Relaxed structures from a DFT study of the etch step (*Si)2Si(OH)2 + H2O(g) + H2O(g) → (*Si)Si(OH)3 + *SiH + H2O(g) (H2O breaking the Si-Si back bond, with a second H2O as the proton's relay; once the site has reacted with 1 H2O) on Si(100)-(2×1), with one H on each dimer atom

They can include metastable forms and reference structures, such as a clean host or a free molecule. Learned potentials proposed many of the starting structures, and made any amorphous part.

A slab (H26O2Si56), relaxed in r2SCAN+rVV10 with the first 32 atoms held:
84
Lattice="10.8715 0 0 0 10.8715 0 0 0 27.5" pbc="T T F"
H 0.806 0.806 6.005
H 6.239 0.804 6
H 1.912 1.912 6.005
H 7.35 1.914 6
H 3.524 3.524 6.005
H 8.957 3.522 6
H 4.63 4.63 6.005
H 10.068 4.632 6
H 0.804 6.239 6
H 6.242 6.242 6.005
H 7.348 7.348 6.005
H 1.914 7.35 6
H 3.522 8.957 6
H 8.959 8.959 6.005
H 4.632 10.068 6
H 10.066 10.066 6.005
Si 0 0 6.928
Si 5.436 0 6.928
Si 2.718 2.718 6.928
Si 8.154 2.718 6.928
Si 0 5.436 6.928
Si 5.436 5.436 6.928
Si 2.718 8.154 6.928
Si 8.154 8.154 6.928
Si 4.077 1.359 8.287
Si 9.513 1.359 8.287
Si 1.359 4.077 8.287
Si 6.795 4.077 8.287
Si 4.077 6.795 8.287
Si 9.513 6.795 8.287
Si 1.359 9.513 8.287
Si 6.795 9.513 8.287
Si 8.132 0.022 9.642
Si 5.461 2.692 9.644
Si 10.868 2.734 9.644
Si 8.161 5.42 9.642
Si 2.691 5.463 9.646
Si 0.023 8.131 9.644
Si 5.419 8.157 9.644
Si 2.733 10.866 9.642
Si 4.076 4.076 10.914
Si 9.513 9.513 10.918
Si 1.386 1.382 10.96
Si 9.521 4.086 11.04
Si 6.772 6.767 10.96
Si 4.067 9.506 11.039
Si 6.797 1.357 11.082
Si 1.356 6.798 11.088
Si 0.006 0.004 12.235
Si 8.149 8.149 12.233
Si 2.756 2.761 12.296
Si 5.393 5.395 12.294
Si 8.19 2.733 12.441
Si 5.42 10.836 12.441
Si 10.847 5.432 12.464
Si 2.72 8.181 12.463
Si 9.589 1.293 13.71
Si 4.018 1.382 13.722
Si 1.402 4.027 13.74
Si 6.771 4.134 13.722
Si 4.133 6.757 13.732
Si 9.436 6.878 13.727
Si 6.86 9.437 13.71
Si 1.276 9.589 13.732
Si 0.499 2.212 14.946
Si 5.943 7.656 14.948
Si 10.343 8.682 14.941
Si 8.648 10.376 14.912
Si 2.205 0.503 14.953
Si 5.612 2.54 15
Si 7.65 5.95 14.95
Si 2.641 5.529 15.08
H 6.616 1.533 15.449
O 1.603 6.677 15.654
H 2.58 0.131 16.35
H 0.116 2.575 16.343
H 5.079 3.076 16.291
H 8.027 5.576 16.346
H 5.577 8.037 16.344
H 8.281 10.743 16.311
H 3.876 4.137 16.396
H 10.625 8.389 16.375
O 3.253 4.871 16.453
H 1.258 6.526 16.539

A slab (H30O4Si56), relaxed in r2SCAN+rVV10 with the first 32 atoms held:
90
Lattice="10.8715 0 0 0 10.8715 0 0 0 27.5" pbc="T T F"
H 0.806 0.806 6.005
H 6.239 0.804 6
H 1.912 1.912 6.005
H 7.35 1.914 6
H 3.524 3.524 6.005
H 8.957 3.522 6
H 4.63 4.63 6.005
H 10.068 4.632 6
H 0.804 6.239 6
H 6.242 6.242 6.005
H 7.348 7.348 6.005
H 1.914 7.35 6
H 3.522 8.957 6
H 8.959 8.959 6.005
H 4.632 10.068 6
H 10.066 10.066 6.005
Si 0 0 6.928
Si 5.436 0 6.928
Si 2.718 2.718 6.928
Si 8.154 2.718 6.928
Si 0 5.436 6.928
Si 5.436 5.436 6.928
Si 2.718 8.154 6.928
Si 8.154 8.154 6.928
Si 4.077 1.359 8.287
Si 9.513 1.359 8.287
Si 1.359 4.077 8.287
Si 6.795 4.077 8.287
Si 4.077 6.795 8.287
Si 9.513 6.795 8.287
Si 1.359 9.513 8.287
Si 6.795 9.513 8.287
Si 8.129 0.026 9.644
Si 5.461 2.696 9.646
Si 10.87 2.733 9.644
Si 8.156 5.42 9.64
Si 2.694 5.461 9.647
Si 0.025 8.132 9.64
Si 5.419 8.156 9.646
Si 2.735 10.862 9.639
Si 4.08 4.081 10.923
Si 9.516 9.515 10.912
Si 1.391 1.378 10.957
Si 9.51 4.079 11.033
Si 6.767 6.762 10.964
Si 4.072 9.509 11.04
Si 6.794 1.362 11.088
Si 1.358 6.8 11.084
Si 0.004 0.008 12.233
Si 8.151 8.151 12.22
Si 2.768 2.746 12.295
Si 5.392 5.398 12.317
Si 10.835 5.433 12.442
Si 5.413 10.847 12.447
Si 8.179 2.742 12.452
Si 2.724 8.183 12.461
Si 9.583 1.291 13.71
Si 1.376 4.01 13.695
Si 4.12 6.768 13.75
Si 9.429 6.874 13.714
Si 6.863 9.437 13.692
Si 1.281 9.593 13.723
Si 4.037 1.4 13.755
Si 6.757 4.127 13.755
Si 2.206 0.51 14.948
Si 0.494 2.21 14.941
Si 5.954 7.666 14.944
Si 10.346 8.679 14.922
Si 8.647 10.368 14.909
Si 2.677 5.417 15.029
Si 7.651 5.952 14.957
Si 5.666 2.496 15.054
H 6.722 1.445 15.191
O 1.677 6.532 15.787
O 3.421 4.484 16.134
H 0.867 6.188 16.179
H 0.117 2.593 16.335
H 5.626 8.102 16.331
H 10.661 8.352 16.345
H 8.289 10.719 16.315
H 2.56 0.128 16.353
H 5.3 2.871 16.438
H 8.048 5.6 16.353
H 3.956 4.954 16.824
H 2.469 7.705 16.936
H 3.299 8.965 17.258
O 3.052 8.105 17.609
O 4.736 5.978 17.92
H 4.223 6.817 17.889
H 4.688 5.678 18.831

A slab (H30O4Si56), relaxed in r2SCAN+rVV10 with the first 32 atoms held:
90
Lattice="10.8715 0 0 0 10.8715 0 0 0 27.5" pbc="T T F"
H 0.806 0.806 6.005
H 6.239 0.804 6
H 1.912 1.912 6.005
H 7.35 1.914 6
H 3.524 3.524 6.005
H 8.957 3.522 6
H 4.63 4.63 6.005
H 10.068 4.632 6
H 0.804 6.239 6
H 6.242 6.242 6.005
H 7.348 7.348 6.005
H 1.914 7.35 6
H 3.522 8.957 6
H 8.959 8.959 6.005
H 4.632 10.068 6
H 10.066 10.066 6.005
Si 0 0 6.928
Si 5.436 0 6.928
Si 2.718 2.718 6.928
Si 8.154 2.718 6.928
Si 0 5.436 6.928
Si 5.436 5.436 6.928
Si 2.718 8.154 6.928
Si 8.154 8.154 6.928
Si 4.077 1.359 8.287
Si 9.513 1.359 8.287
Si 1.359 4.077 8.287
Si 6.795 4.077 8.287
Si 4.077 6.795 8.287
Si 9.513 6.795 8.287
Si 1.359 9.513 8.287
Si 6.795 9.513 8.287
Si 8.126 0.028 9.643
Si 0 2.732 9.644
Si 5.459 2.696 9.648
Si 8.158 5.419 9.64
Si 2.695 5.459 9.647
Si 0.023 8.132 9.639
Si 5.421 8.154 9.644
Si 2.735 10.864 9.641
Si 4.079 4.08 10.927
Si 9.513 9.516 10.909
Si 1.396 1.386 10.962
Si 9.51 4.075 11.033
Si 6.766 6.758 10.963
Si 4.076 9.509 11.036
Si 6.793 1.362 11.091
Si 1.357 6.799 11.081
Si 0.002 0.011 12.224
Si 8.145 8.153 12.216
Si 2.764 2.758 12.31
Si 5.393 5.396 12.319
Si 10.834 5.431 12.439
Si 5.41 10.846 12.449
Si 8.179 2.743 12.456
Si 2.728 8.18 12.452
Si 9.589 1.291 13.71
Si 1.368 4.025 13.716
Si 4.112 6.761 13.747
Si 9.418 6.864 13.703
Si 6.858 9.432 13.697
Si 1.289 9.6 13.705
Si 4.033 1.399 13.76
Si 6.757 4.126 13.764
Si 0.494 2.211 14.95
Si 5.943 7.66 14.943
Si 10.342 8.682 14.887
Si 8.642 10.373 14.911
Si 2.203 0.508 14.953
Si 5.694 2.461 15.043
Si 7.648 5.952 14.967
H 6.758 1.406 15.075
Si 2.721 5.38 15.064
H 1.052 6.793 15.796
O 3.593 4.375 15.993
O 1.831 6.322 16.116
H 0.109 2.581 16.344
H 5.601 8.093 16.33
H 10.715 8.303 16.291
H 8.304 10.706 16.325
H 2.553 0.106 16.351
H 8.062 5.608 16.357
H 5.415 2.742 16.469
H 4.218 4.76 16.663
H 2.709 7.195 17.45
O 5.18 5.57 17.747
H 3.619 8.388 17.798
H 4.599 6.326 17.999
O 3.352 7.519 18.111
H 5.353 5.084 18.557

A slab (H30O4Si56), relaxed in r2SCAN+rVV10 with the first 32 atoms held:
90
Lattice="10.8715 0 0 0 10.8715 0 0 0 27.5" pbc="T T F"
H 0.806 0.806 6.005
H 6.239 0.804 6
H 1.912 1.912 6.005
H 7.35 1.914 6
H 3.524 3.524 6.005
H 8.957 3.522 6
H 4.63 4.63 6.005
H 10.068 4.632 6
H 0.804 6.239 6
H 6.242 6.242 6.005
H 7.348 7.348 6.005
H 1.914 7.35 6
H 3.522 8.957 6
H 8.959 8.959 6.005
H 4.632 10.068 6
H 10.066 10.066 6.005
Si 0 0 6.928
Si 5.436 0 6.928
Si 2.718 2.718 6.928
Si 8.154 2.718 6.928
Si 0 5.436 6.928
Si 5.436 5.436 6.928
Si 2.718 8.154 6.928
Si 8.154 8.154 6.928
Si 4.077 1.359 8.287
Si 9.513 1.359 8.287
Si 1.359 4.077 8.287
Si 6.795 4.077 8.287
Si 4.077 6.795 8.287
Si 9.513 6.795 8.287
Si 1.359 9.513 8.287
Si 6.795 9.513 8.287
Si 8.133 0.02 9.643
Si 5.461 2.692 9.642
Si 10.868 2.736 9.645
Si 8.16 5.42 9.641
Si 2.691 5.463 9.645
Si 0.022 8.13 9.644
Si 5.419 8.158 9.644
Si 2.732 10.866 9.641
Si 4.076 4.077 10.913
Si 9.513 9.512 10.921
Si 1.384 1.381 10.961
Si 9.52 4.086 11.04
Si 6.773 6.768 10.957
Si 4.068 9.507 11.038
Si 6.797 1.358 11.081
Si 1.355 6.8 11.088
Si 0.006 0.005 12.237
Si 8.148 8.147 12.237
Si 2.757 2.76 12.294
Si 5.395 5.398 12.29
Si 8.191 2.73 12.44
Si 5.421 10.838 12.439
Si 10.846 5.433 12.465
Si 2.719 8.182 12.462
Si 9.592 1.293 13.714
Si 4.016 1.378 13.722
Si 1.398 4.02 13.737
Si 6.766 4.13 13.716
Si 4.128 6.756 13.727
Si 9.439 6.879 13.735
Si 6.862 9.44 13.712
Si 1.275 9.588 13.734
Si 7.636 5.953 14.938
Si 5.933 7.662 14.943
Si 8.647 10.379 14.916
Si 2.203 0.502 14.96
Si 0.497 2.211 14.957
Si 5.605 2.542 15
Si 10.345 8.684 14.95
Si 2.621 5.533 15.068
H 6.611 1.545 15.466
O 1.495 6.583 15.644
H 5.063 3.089 16.283
H 7.977 5.574 16.346
H 5.572 8.03 16.344
H 8.278 10.748 16.315
H 2.582 0.129 16.354
H 0.113 2.581 16.351
H 3.993 4.262 16.378
O 3.3 4.931 16.448
H 10.632 8.4 16.383
H 1.732 6.956 16.542
H 0.032 5.77 16.761
H 9.651 5.684 17.643
O 10.605 5.565 17.661
H 2.67 6.36 18.22
O 2.016 7.07 18.182
H 1.176 6.626 18.396

A slab (H30O4Si56), relaxed in r2SCAN+rVV10 with the first 32 atoms held:
90
Lattice="10.8715 0 0 0 10.8715 0 0 0 27.5" pbc="T T F"
H 0.806 0.806 6.005
H 6.239 0.804 6
H 1.912 1.912 6.005
H 7.35 1.914 6
H 3.524 3.524 6.005
H 8.957 3.522 6
H 4.63 4.63 6.005
H 10.068 4.632 6
H 0.804 6.239 6
H 6.242 6.242 6.005
H 7.348 7.348 6.005
H 1.914 7.35 6
H 3.522 8.957 6
H 8.959 8.959 6.005
H 4.632 10.068 6
H 10.066 10.066 6.005
Si 0 0 6.928
Si 5.436 0 6.928
Si 2.718 2.718 6.928
Si 8.154 2.718 6.928
Si 0 5.436 6.928
Si 5.436 5.436 6.928
Si 2.718 8.154 6.928
Si 8.154 8.154 6.928
Si 4.077 1.359 8.287
Si 9.513 1.359 8.287
Si 1.359 4.077 8.287
Si 6.795 4.077 8.287
Si 4.077 6.795 8.287
Si 9.513 6.795 8.287
Si 1.359 9.513 8.287
Si 6.795 9.513 8.287
Si 2.731 0.001 9.644
Si 8.132 0.022 9.641
Si 5.458 2.693 9.644
Si 10.869 2.736 9.647
Si 8.167 5.418 9.641
Si 2.689 5.461 9.646
Si 0.021 8.128 9.643
Si 5.421 8.156 9.641
Si 4.07 4.073 10.916
Si 9.513 9.511 10.916
Si 1.39 1.395 10.971
Si 9.524 4.085 11.047
Si 6.781 6.769 10.952
Si 4.067 9.506 11.03
Si 6.801 1.363 11.08
Si 1.343 6.784 11.089
Si 0.004 0.006 12.226
Si 8.15 8.15 12.237
Si 2.744 2.787 12.325
Si 5.412 5.385 12.274
Si 8.194 2.735 12.449
Si 2.713 8.172 12.438
Si 5.421 10.841 12.426
Si 10.835 5.43 12.491
Si 9.599 1.292 13.711
Si 4.022 1.379 13.711
Si 6.774 4.14 13.731
Si 4.149 6.759 13.683
Si 9.41 6.87 13.747
Si 6.858 9.449 13.699
Si 1.272 9.575 13.707
Si 1.375 4.036 13.804
Si 2.216 0.476 14.928
Si 5.927 7.671 14.921
Si 10.334 8.684 14.93
Si 8.646 10.382 14.909
Si 0.511 2.176 14.975
Si 5.629 2.518 14.987
Si 7.618 5.961 14.98
Si 2.691 5.543 15.058
H 6.643 1.513 15.414
O 1.656 6.662 15.714
H 2.06 7.362 16.237
H 2.597 0.085 16.321
H 5.105 3.021 16.298
H 4.138 4.274 16.298
H 0.001 5.807 16.283
H 5.517 8.058 16.306
H 8.284 10.743 16.311
H 0.14 2.398 16.396
O 3.399 4.89 16.408
O 10.403 4.97 16.4
H 7.902 5.62 16.396
H 10.651 8.394 16.359
H 0.025 4.557 17.13
H 2.205 4.365 17.769
O 1.438 4.177 18.337
H 1.578 3.287 18.668

A slab (H28O3Si56), relaxed in r2SCAN+rVV10 with the first 32 atoms held:
87
Lattice="10.8715 0 0 0 10.8715 0 0 0 27.5" pbc="T T F"
H 0.806 0.806 6.005
H 6.239 0.804 6
H 1.912 1.912 6.005
H 7.35 1.914 6
H 3.524 3.524 6.005
H 8.957 3.522 6
H 4.63 4.63 6.005
H 10.068 4.632 6
H 0.804 6.239 6
H 6.242 6.242 6.005
H 7.348 7.348 6.005
H 1.914 7.35 6
H 3.522 8.957 6
H 8.959 8.959 6.005
H 4.632 10.068 6
H 10.066 10.066 6.005
Si 0 0 6.928
Si 5.436 0 6.928
Si 2.718 2.718 6.928
Si 8.154 2.718 6.928
Si 0 5.436 6.928
Si 5.436 5.436 6.928
Si 2.718 8.154 6.928
Si 8.154 8.154 6.928
Si 4.077 1.359 8.287
Si 9.513 1.359 8.287
Si 1.359 4.077 8.287
Si 6.795 4.077 8.287
Si 4.077 6.795 8.287
Si 9.513 6.795 8.287
Si 1.359 9.513 8.287
Si 6.795 9.513 8.287
Si 8.129 0.022 9.64
Si 0.002 2.733 9.648
Si 5.448 2.693 9.646
Si 8.178 5.413 9.621
Si 2.692 5.458 9.647
Si 0.026 8.121 9.641
Si 5.414 8.169 9.64
Si 2.729 0.006 9.665
Si 4.079 4.087 10.93
Si 6.818 6.793 10.905
Si 9.523 9.514 10.903
Si 1.401 1.427 11.002
Si 9.511 4.073 11.034
Si 6.78 1.348 11.076
Si 1.344 6.775 11.091
Si 4.054 9.493 11.063
Si 5.473 5.42 12.214
Si 8.156 8.162 12.225
Si 0.017 10.865 12.217
Si 8.176 2.714 12.427
Si 2.758 2.829 12.383
Si 10.817 5.419 12.468
Si 2.708 8.135 12.48
Si 5.404 10.845 12.457
Si 9.539 1.231 13.672
Si 6.78 4.141 13.689
Si 4.21 6.731 13.662
Si 9.42 6.873 13.723
Si 6.833 9.415 13.706
Si 1.275 9.571 13.72
Si 4.018 1.401 13.759
Si 1.299 4.035 13.831
H 3.562 5.628 14.421
Si 2.19 0.483 14.949
Si 0.426 2.121 14.906
Si 5.942 7.629 14.948
Si 10.322 8.684 14.92
Si 8.605 10.354 14.911
Si 5.505 2.701 15.028
Si 7.652 5.937 14.95
O 1.963 6.804 15.744
H 6.439 1.804 15.77
Si 1.568 5.213 15.859
H 4.817 3.497 16.088
H 0.027 2.428 16.316
H 8.016 5.55 16.343
H 1.43 7.367 16.318
H 5.544 8.018 16.332
H 10.648 8.367 16.346
H 8.254 10.751 16.306
H 2.533 0.113 16.354
O 0.055 5.277 16.498
H 3.354 4.077 16.65
H 10.567 4.45 16.83
O 2.483 4.384 16.925

A slab (H28O3Si56), relaxed in r2SCAN+rVV10 with the first 32 atoms held:
87
Lattice="10.8715 0 0 0 10.8715 0 0 0 27.5" pbc="T T F"
H 0.806 0.806 6.005
H 6.239 0.804 6
H 1.912 1.912 6.005
H 7.35 1.914 6
H 3.524 3.524 6.005
H 8.957 3.522 6
H 4.63 4.63 6.005
H 10.068 4.632 6
H 0.804 6.239 6
H 6.242 6.242 6.005
H 7.348 7.348 6.005
H 1.914 7.35 6
H 3.522 8.957 6
H 8.959 8.959 6.005
H 4.632 10.068 6
H 10.066 10.066 6.005
Si 0 0 6.928
Si 5.436 0 6.928
Si 2.718 2.718 6.928
Si 8.154 2.718 6.928
Si 0 5.436 6.928
Si 5.436 5.436 6.928
Si 2.718 8.154 6.928
Si 8.154 8.154 6.928
Si 4.077 1.359 8.287
Si 9.513 1.359 8.287
Si 1.359 4.077 8.287
Si 6.795 4.077 8.287
Si 4.077 6.795 8.287
Si 9.513 6.795 8.287
Si 1.359 9.513 8.287
Si 6.795 9.513 8.287
Si 8.13 0.021 9.64
Si 0.001 2.734 9.648
Si 5.448 2.692 9.644
Si 8.176 5.414 9.621
Si 2.692 5.458 9.646
Si 0.026 8.12 9.641
Si 5.413 8.17 9.64
Si 2.728 0.007 9.665
Si 4.079 4.087 10.93
Si 6.816 6.793 10.905
Si 9.522 9.514 10.904
Si 1.4 1.426 11.002
Si 9.51 4.073 11.033
Si 6.779 1.349 11.075
Si 1.345 6.776 11.091
Si 4.055 9.494 11.063
Si 5.474 5.418 12.215
Si 8.154 8.162 12.226
Si 0.017 10.865 12.218
Si 8.175 2.713 12.426
Si 2.757 2.83 12.382
Si 10.816 5.42 12.466
Si 2.708 8.134 12.481
Si 5.404 10.846 12.456
Si 9.541 1.231 13.672
Si 6.78 4.14 13.69
Si 4.21 6.731 13.662
Si 9.42 6.872 13.722
Si 6.834 9.416 13.709
Si 1.275 9.571 13.723
Si 4.017 1.401 13.757
Si 1.298 4.038 13.831
H 3.562 5.631 14.426
Si 0.425 2.124 14.906
Si 5.943 7.63 14.949
Si 10.321 8.684 14.92
Si 8.605 10.357 14.913
Si 2.189 0.485 14.95
Si 5.504 2.698 15.03
Si 7.652 5.936 14.951
O 1.964 6.802 15.75
H 6.436 1.802 15.775
Si 1.567 5.211 15.862
H 4.817 3.499 16.088
H 0.024 2.427 16.316
H 8.015 5.555 16.346
H 1.432 7.365 16.325
H 5.541 8.016 16.332
H 10.645 8.369 16.347
H 8.258 10.753 16.31
H 2.531 0.12 16.357
O 0.055 5.279 16.504
H 3.35 4.06 16.642
H 10.572 4.454 16.847
O 2.483 4.374 16.922

A slab (H28O3Si56), relaxed in r2SCAN+rVV10 with the first 32 atoms held:
87
Lattice="10.8715 0 0 0 10.8715 0 0 0 27.5" pbc="T T F"
H 0.806 0.806 6.005
H 6.239 0.804 6
H 1.912 1.912 6.005
H 7.35 1.914 6
H 3.524 3.524 6.005
H 8.957 3.522 6
H 4.63 4.63 6.005
H 10.068 4.632 6
H 0.804 6.239 6
H 6.242 6.242 6.005
H 7.348 7.348 6.005
H 1.914 7.35 6
H 3.522 8.957 6
H 8.959 8.959 6.005
H 4.632 10.068 6
H 10.066 10.066 6.005
Si 0 0 6.928
Si 5.436 0 6.928
Si 2.718 2.718 6.928
Si 8.154 2.718 6.928
Si 0 5.436 6.928
Si 5.436 5.436 6.928
Si 2.718 8.154 6.928
Si 8.154 8.154 6.928
Si 4.077 1.359 8.287
Si 9.513 1.359 8.287
Si 1.359 4.077 8.287
Si 6.795 4.077 8.287
Si 4.077 6.795 8.287
Si 9.513 6.795 8.287
Si 1.359 9.513 8.287
Si 6.795 9.513 8.287
Si 8.129 0.022 9.64
Si 0.002 2.734 9.649
Si 5.448 2.692 9.645
Si 8.176 5.414 9.622
Si 2.693 5.457 9.647
Si 0.025 8.12 9.64
Si 5.414 8.169 9.64
Si 2.729 0.008 9.665
Si 4.079 4.086 10.931
Si 6.813 6.79 10.907
Si 9.521 9.514 10.901
Si 1.402 1.427 11.004
Si 9.509 4.071 11.033
Si 6.779 1.349 11.076
Si 1.345 6.776 11.089
Si 4.057 9.496 11.06
Si 5.472 5.414 12.219
Si 8.151 8.164 12.223
Si 0.015 10.865 12.215
Si 8.171 2.717 12.428
Si 2.763 2.827 12.387
Si 10.816 5.42 12.464
Si 2.71 8.137 12.474
Si 5.401 10.848 12.458
Si 9.538 1.231 13.669
Si 6.769 4.13 13.699
Si 4.206 6.733 13.66
Si 9.416 6.87 13.716
Si 6.832 9.417 13.708
Si 1.279 9.575 13.718
Si 4.029 1.407 13.768
Si 1.297 4.036 13.828
H 3.542 5.649 14.427
Si 2.196 0.486 14.949
Si 0.426 2.118 14.9
Si 7.647 5.935 14.944
Si 5.939 7.631 14.945
Si 10.32 8.685 14.907
Si 8.604 10.357 14.912
Si 5.512 2.69 15.061
H 6.487 1.76 15.708
Si 1.569 5.197 15.86
O 2.034 6.772 15.92
H 4.825 3.442 16.14
H 1.345 7.363 16.247
H 0.018 2.432 16.309
H 8.015 5.563 16.342
H 5.541 8.015 16.33
H 10.656 8.356 16.331
H 8.267 10.744 16.314
H 2.523 0.114 16.357
O 0.04 5.284 16.476
H 10.452 4.451 16.609
O 2.568 4.275 16.768
H 2.944 4.674 17.558

A slab (H28O3Si56), relaxed in r2SCAN+rVV10 with the first 32 atoms held:
87
Lattice="10.8715 0 0 0 10.8715 0 0 0 27.5" pbc="T T F"
H 0.806 0.806 6.005
H 6.239 0.804 6
H 1.912 1.912 6.005
H 7.35 1.914 6
H 3.524 3.524 6.005
H 8.957 3.522 6
H 4.63 4.63 6.005
H 10.068 4.632 6
H 0.804 6.239 6
H 6.242 6.242 6.005
H 7.348 7.348 6.005
H 1.914 7.35 6
H 3.522 8.957 6
H 8.959 8.959 6.005
H 4.632 10.068 6
H 10.066 10.066 6.005
Si 0 0 6.928
Si 5.436 0 6.928
Si 2.718 2.718 6.928
Si 8.154 2.718 6.928
Si 0 5.436 6.928
Si 5.436 5.436 6.928
Si 2.718 8.154 6.928
Si 8.154 8.154 6.928
Si 4.077 1.359 8.287
Si 9.513 1.359 8.287
Si 1.359 4.077 8.287
Si 6.795 4.077 8.287
Si 4.077 6.795 8.287
Si 9.513 6.795 8.287
Si 1.359 9.513 8.287
Si 6.795 9.513 8.287
Si 8.131 0.022 9.64
Si 5.45 2.691 9.643
Si 8.178 5.412 9.623
Si 2.692 5.458 9.645
Si 0.024 8.12 9.639
Si 5.414 8.168 9.639
Si 2.726 0.012 9.664
Si 0 2.734 9.652
Si 4.076 4.081 10.926
Si 6.817 6.791 10.906
Si 9.523 9.514 10.904
Si 1.398 1.426 11.009
Si 9.509 4.071 11.041
Si 6.785 1.351 11.075
Si 1.339 6.773 11.087
Si 4.057 9.503 11.054
Si 5.483 5.4 12.209
Si 8.156 8.161 12.225
Si 0.017 10.859 12.225
Si 8.174 2.713 12.44
Si 2.762 2.829 12.388
Si 10.818 5.418 12.474
Si 2.703 8.147 12.459
Si 5.408 10.849 12.45
Si 4.214 6.743 13.615
Si 9.541 1.225 13.68
Si 6.768 4.126 13.709
Si 9.418 6.872 13.725
Si 6.841 9.426 13.702
Si 1.273 9.56 13.732
Si 4.032 1.401 13.753
Si 1.305 4.036 13.842
H 3.519 5.694 14.409
Si 2.201 0.482 14.935
Si 0.431 2.116 14.909
Si 7.641 5.939 14.945
Si 5.939 7.635 14.92
Si 10.331 8.668 14.943
Si 8.613 10.346 14.921
Si 5.45 2.734 15.064
H 6.369 1.859 15.849
Si 1.51 5.179 15.905
H 4.667 3.55 16.033
O 1.982 6.745 16.047
H 2.917 6.898 16.204
H 2.545 0.128 16.346
H 0.068 2.419 16.327
O 10.78 5.23 16.261
H 5.506 8.009 16.302
H 8.248 10.75 16.311
H 7.981 5.589 16.354
H 10.649 8.337 16.363
H 10.503 5.955 16.831
H 2.328 3.416 17.05
O 2.417 4.37 17.004

A slab (H28O3Si56), relaxed in r2SCAN+rVV10 with the first 32 atoms held:
87
Lattice="10.8715 0 0 0 10.8715 0 0 0 27.5" pbc="T T F"
H 0.806 0.806 6.006
H 6.239 0.804 6
H 1.912 1.912 6.006
H 7.35 1.914 6
H 3.524 3.524 6.006
H 8.957 3.522 6
H 4.63 4.63 6.006
H 10.068 4.632 6
H 0.804 6.239 6
H 6.242 6.242 6.006
H 7.348 7.348 6.006
H 1.914 7.35 6
H 3.522 8.957 6
H 8.959 8.959 6.006
H 4.632 10.068 6
H 10.066 10.066 6.006
Si 0 0 6.928
Si 5.436 0 6.928
Si 2.718 2.718 6.928
Si 8.154 2.718 6.928
Si 0 5.436 6.928
Si 5.436 5.436 6.928
Si 2.718 8.154 6.928
Si 8.154 8.154 6.928
Si 4.077 1.359 8.287
Si 9.513 1.359 8.287
Si 1.359 4.077 8.287
Si 6.795 4.077 8.287
Si 4.077 6.795 8.287
Si 9.513 6.795 8.287
Si 1.359 9.513 8.287
Si 6.795 9.513 8.287
Si 8.131 0.021 9.641
Si 0.002 2.734 9.65
Si 5.449 2.692 9.646
Si 8.176 5.414 9.622
Si 2.692 5.458 9.647
Si 0.026 8.12 9.642
Si 5.414 8.17 9.641
Si 2.728 0.007 9.666
Si 4.08 4.087 10.932
Si 6.817 6.793 10.907
Si 9.523 9.514 10.906
Si 1.4 1.426 11.005
Si 9.51 4.074 11.035
Si 6.78 1.349 11.077
Si 1.344 6.775 11.093
Si 4.054 9.494 11.064
Si 5.475 5.419 12.217
Si 8.155 8.162 12.229
Si 0.017 10.865 12.222
Si 8.175 2.714 12.43
Si 2.76 2.829 12.385
Si 10.816 5.42 12.47
Si 2.708 8.134 12.483
Si 5.405 10.845 12.459
Si 9.539 1.23 13.676
Si 6.779 4.14 13.694
Si 4.21 6.73 13.664
Si 9.42 6.872 13.728
Si 6.834 9.416 13.712
Si 1.275 9.57 13.726
Si 4.019 1.4 13.762
Si 1.298 4.034 13.834
H 3.563 5.63 14.429
Si 0.426 2.121 14.91
Si 10.321 8.684 14.926
Si 8.605 10.355 14.917
Si 2.19 0.483 14.953
Si 5.504 2.699 15.036
Si 7.651 5.937 14.956
Si 5.941 7.63 14.952
O 1.951 6.803 15.736
H 6.438 1.804 15.779
Si 1.557 5.212 15.863
H 4.816 3.497 16.094
H 0.03 2.426 16.321
H 1.453 7.366 16.341
H 5.539 8.018 16.335
H 8.257 10.752 16.313
H 2.531 0.118 16.36
H 8.009 5.555 16.352
H 10.641 8.372 16.355
O 0.041 5.276 16.496
H 3.348 4.101 16.682
O 2.465 4.388 16.94
H 10.565 4.455 16.854
